Relaxed structures: CsKNaSb

A uniaxial stress strained CsKNaSb along [11-20]. Positive strain is tensile. Indices refer to the conventional cell of the ordered crystal (P-3m1). The atoms and the rest of the lattice relaxed, so that the only stress is the imposed one.

CsKNaSb (P-3m1), relaxed in PBEsol (our DFT code):
{"group": "P-3m1", "cell": {"a": 5.648, "c": 11.643}, "sites": [["Cs", "2d", "1/3", "2/3", 0.0934], ["K", "2d", "1/3", "2/3", 0.4195], ["Na", "2c", 0, 0, 0.2785], ["Sb", "2d", "1/3", "2/3", 0.7319]]}

CsKNaSb (P-3m1), -1.5% uniaxial strain along [11-20], relaxed in HSE06 (our DFT code):
{"group": "C2/m", "cell": {"a": 9.905, "b": 5.613, "c": 12.056, "beta": 90.0}, "sites": [["Cs", "4i", 0.1646, 0.5, 0.9008], ["K", "4i", 0.1655, 0.5, 0.5796], ["Na", "4i", 0.0026, 0, 0.2821], ["Sb", "4i", 0.1681, 0.5, 0.2724]]}

CsKNaSb (P-3m1), -1.5% uniaxial strain along [11-20], relaxed in PBEsol (our DFT code):
{"group": "C2/m", "cell": {"a": 9.82, "b": 5.564, "c": 11.694, "beta": 90.03}, "sites": [["Cs", "4i", 0.1646, 0.5, 0.9062], ["K", "4i", 0.1655, 0.5, 0.5805], ["Na", "4i", 0.0024, 0, 0.2786], ["Sb", "4i", 0.1682, 0.5, 0.2685]]}

CsKNaSb (P-3m1), -1.5% uniaxial strain along [11-20], relaxed in r2SCAN (our DFT code):
{"group": "C2/m", "cell": {"a": 9.908, "b": 5.614, "c": 11.93, "beta": 90.01}, "sites": [["Cs", "4i", 0.1647, 0.5, 0.905], ["K", "4i", 0.1655, 0.5, 0.5807], ["Na", "4i", 0.0024, 0, 0.2806], ["Sb", "4i", 0.1679, 0.5, 0.2716]]}

CsKNaSb (P-3m1), -1.5% uniaxial strain along [11-20], relaxed in LDA (SIESTA):
{"group": "C2/m", "cell": {"a": 9.644, "b": 5.461, "c": 11.365, "beta": 90.01}, "sites": [["Cs", "4i", 0.1644, 0.5, 0.909], ["K", "4i", 0.1654, 0.5, 0.5808], ["Na", "4i", 0.0023, 0, 0.2789], ["Sb", "4i", 0.1682, 0.5, 0.268]]}

CsKNaSb (P-3m1), -3% uniaxial strain along [11-20], relaxed in HSE06 (our DFT code):
{"group": "C2/m", "cell": {"a": 9.943, "b": 5.528, "c": 12.128, "beta": 90.01}, "sites": [["Cs", "4i", 0.1626, 0.5, 0.8999], ["K", "4i", 0.1642, 0.5, 0.5794], ["Na", "4i", 0.0051, 0, 0.2825], ["Sb", "4i", 0.1696, 0.5, 0.2731]]}

CsKNaSb (P-3m1), -3% uniaxial strain along [11-20], relaxed in PBEsol (our DFT code):
{"group": "C2/m", "cell": {"a": 9.861, "b": 5.479, "c": 11.749, "beta": 90.06}, "sites": [["Cs", "4i", 0.1625, 0.5, 0.9057], ["K", "4i", 0.1642, 0.5, 0.5803], ["Na", "4i", 0.0047, 0, 0.2787], ["Sb", "4i", 0.1698, 0.5, 0.2689]]}

CsKNaSb (P-3m1), -3% uniaxial strain along [11-20], relaxed in r2SCAN (our DFT code):
{"group": "C2/m", "cell": {"a": 9.948, "b": 5.529, "c": 11.989, "beta": 90.03}, "sites": [["Cs", "4i", 0.1627, 0.5, 0.9045], ["K", "4i", 0.1643, 0.5, 0.5805], ["Na", "4i", 0.0046, 0, 0.2807], ["Sb", "4i", 0.1693, 0.5, 0.2721]]}

CsKNaSb (P-3m1), -3% uniaxial strain along [11-20], relaxed in LDA (SIESTA):
{"group": "C2/m", "cell": {"a": 9.682, "b": 5.378, "c": 11.413, "beta": 90.03}, "sites": [["Cs", "4i", 0.1624, 0.5, 0.9088], ["K", "4i", 0.1642, 0.5, 0.5806], ["Na", "4i", 0.004, 0, 0.279], ["Sb", "4i", 0.1696, 0.5, 0.2683]]}

CsKNaSb (P-3m1), -4.5% uniaxial strain along [11-20], relaxed in HSE06 (our DFT code):
{"group": "C2/m", "cell": {"a": 9.984, "b": 5.442, "c": 12.202, "beta": 90.02}, "sites": [["Cs", "4i", 0.1606, 0.5, 0.899], ["K", "4i", 0.1629, 0.5, 0.5792], ["Na", "4i", 0.0074, 0, 0.2829], ["Sb", "4i", 0.1712, 0.5, 0.2738]]}

CsKNaSb (P-3m1), -4.5% uniaxial strain along [11-20], relaxed in PBEsol (our DFT code):
{"group": "C2/m", "cell": {"a": 9.906, "b": 5.395, "c": 11.805, "beta": 90.1}, "sites": [["Cs", "4i", 0.1605, 0.5, 0.9053], ["K", "4i", 0.1629, 0.5, 0.5801], ["Na", "4i", 0.0068, 0, 0.2788], ["Sb", "4i", 0.1715, 0.5, 0.2693]]}

CsKNaSb (P-3m1), -4.5% uniaxial strain along [11-20], relaxed in r2SCAN (our DFT code):
{"group": "C2/m", "cell": {"a": 9.99, "b": 5.443, "c": 12.047, "beta": 90.05}, "sites": [["Cs", "4i", 0.1607, 0.5, 0.904], ["K", "4i", 0.163, 0.5, 0.5802], ["Na", "4i", 0.0067, 0, 0.2809], ["Sb", "4i", 0.1707, 0.5, 0.2725]]}

CsKNaSb (P-3m1), -4.5% uniaxial strain along [11-20], relaxed in LDA (SIESTA):
{"group": "C2/m", "cell": {"a": 9.727, "b": 5.295, "c": 11.462, "beta": 90.06}, "sites": [["Cs", "4i", 0.1602, 0.5, 0.9085], ["K", "4i", 0.1628, 0.5, 0.5802], ["Na", "4i", 0.006, 0, 0.2791], ["Sb", "4i", 0.1713, 0.5, 0.2686]]}

CsKNaSb (P-3m1), -4.5% uniaxial strain along [11-20], other dimensions held, relaxed in HSE06 (our DFT code):
{"group": "C2/m", "cell": {"a": 9.87, "b": 5.442, "c": 11.992, "beta": 90.0}, "sites": [["Cs", "4i", 0.1617, 0.5, 0.9027], ["K", "4i", 0.1636, 0.5, 0.5796], ["Na", "4i", 0.0052, 0, 0.2812], ["Sb", "4i", 0.1701, 0.5, 0.2719]]}

CsKNaSb (P-3m1), -4.5% uniaxial strain along [11-20], other dimensions held, relaxed in PBEsol (our DFT code):
{"group": "C2/m", "cell": {"a": 9.784, "b": 5.395, "c": 11.639, "beta": 90.0}, "sites": [["Cs", "4i", 0.1617, 0.5, 0.9076], ["K", "4i", 0.1637, 0.5, 0.5803], ["Na", "4i", 0.0047, 0, 0.278], ["Sb", "4i", 0.1702, 0.5, 0.2684]]}

CsKNaSb (P-3m1), -4.5% uniaxial strain along [11-20], other dimensions held, relaxed in r2SCAN (our DFT code):
{"group": "C2/m", "cell": {"a": 9.872, "b": 5.443, "c": 11.878, "beta": 90.0}, "sites": [["Cs", "4i", 0.1619, 0.5, 0.9063], ["K", "4i", 0.1637, 0.5, 0.5803], ["Na", "4i", 0.0046, 0, 0.28], ["Sb", "4i", 0.1696, 0.5, 0.2714]]}

CsKNaSb (P-3m1), -4.5% uniaxial strain along [11-20], other dimensions held, relaxed in LDA (SIESTA):
{"group": "C2/m", "cell": {"a": 9.604, "b": 5.295, "c": 11.322, "beta": 90.0}, "sites": [["Cs", "4i", 0.1615, 0.5, 0.91], ["K", "4i", 0.1635, 0.5, 0.5804], ["Na", "4i", 0.0041, 0, 0.2789], ["Sb", "4i", 0.1701, 0.5, 0.2683]]}
